Relaxed point defects in SmTe2Ag (P3m1)

Each is one defect in a periodic cell, named by the atoms that it adds and removes. Nearby atoms may have rearranged, and its site needn't be the most stable one. Unless it was free, the lattice is the bulk crystal's, which may come from another functional.

One Te vacancy (Ag18Sm18Te35), relaxed in r2SCAN+rVV10:
71
Lattice="-13.5851 0 0 6.7926 -11.7651 0 -20.3777 11.7651 14.4334" pbc="T T T"
Sm -6.789 -3.92 0.047
Sm -2.267 -3.92 0.047
Sm -4.528 -0.004 0.047
Sm -9.018 -7.866 0.12
Sm -4.528 -7.874 0.128
Sm -0.038 -7.866 0.12
Sm -11.321 -3.877 0.12
Sm -13.559 0.015 0.128
Sm -9.083 0.015 0.128
Te 2.264 -9.168 1.728
Te -9.041 -5.22 1.728
Te -4.528 -5.215 1.713
Te -0.015 -5.22 1.728
Te -6.781 -1.314 1.713
Te -2.276 -1.314 1.713
Te -6.763 -9.168 1.849
Te -2.294 -9.168 1.849
Te -11.321 -1.273 1.849
Ag -4.528 -5.293 4.498
Ag -13.632 -5.202 4.513
Ag -9.01 -5.202 4.513
Ag -15.794 -1.275 4.498
Ag -6.848 -1.275 4.498
Ag -18.114 2.56 4.513
Ag -11.321 -0.309 4.671
Ag -12.721 2.116 4.671
Ag -9.921 2.116 4.671
Te -4.528 -2.614 5.305
Te -6.789 -6.707 5.35
Te -2.268 -6.707 5.35
Te -11.321 -6.536 5.441
Te -13.439 -2.526 5.35
Te -9.203 -2.526 5.35
Te -15.699 1.39 5.35
Te -6.943 1.39 5.35
Sm -15.818 -3.94 7.084
Sm -6.824 -3.94 7.084
Sm -18.114 0.036 7.084
Sm -11.321 -3.928 7.298
Sm -13.677 -0.053 7.281
Sm -8.965 -0.053 7.281
Sm -20.372 3.925 7.298
Sm -15.855 3.925 7.298
Sm -11.321 4.028 7.281
Te -20.297 -1.354 8.836
Te -15.93 -1.354 8.836
Te -24.906 6.629 8.836
Te -11.321 -1.249 8.877
Te -22.693 2.585 8.877
Te -18.114 2.553 8.907
Te -13.534 2.585 8.877
Te -20.431 6.567 8.907
Te -15.796 6.567 8.907
Ag -20.387 -1.302 11.62
Ag -15.84 -1.302 11.62
Ag -24.906 6.525 11.62
Ag -11.321 -1.292 11.652
Ag -22.655 2.607 11.652
Ag -18.114 2.617 11.697
Ag -13.572 2.607 11.652
Ag -20.375 6.535 11.697
Ag -15.852 6.535 11.697
Te -24.906 9.151 12.622
Te -24.906 1.307 12.686
Te -20.398 1.305 12.67
Te -15.829 1.305 12.67
Te -27.158 5.212 12.67
Te -22.654 5.212 12.67
Te -18.114 5.229 12.726
Te -29.443 9.169 12.67
Te -20.369 9.169 12.67
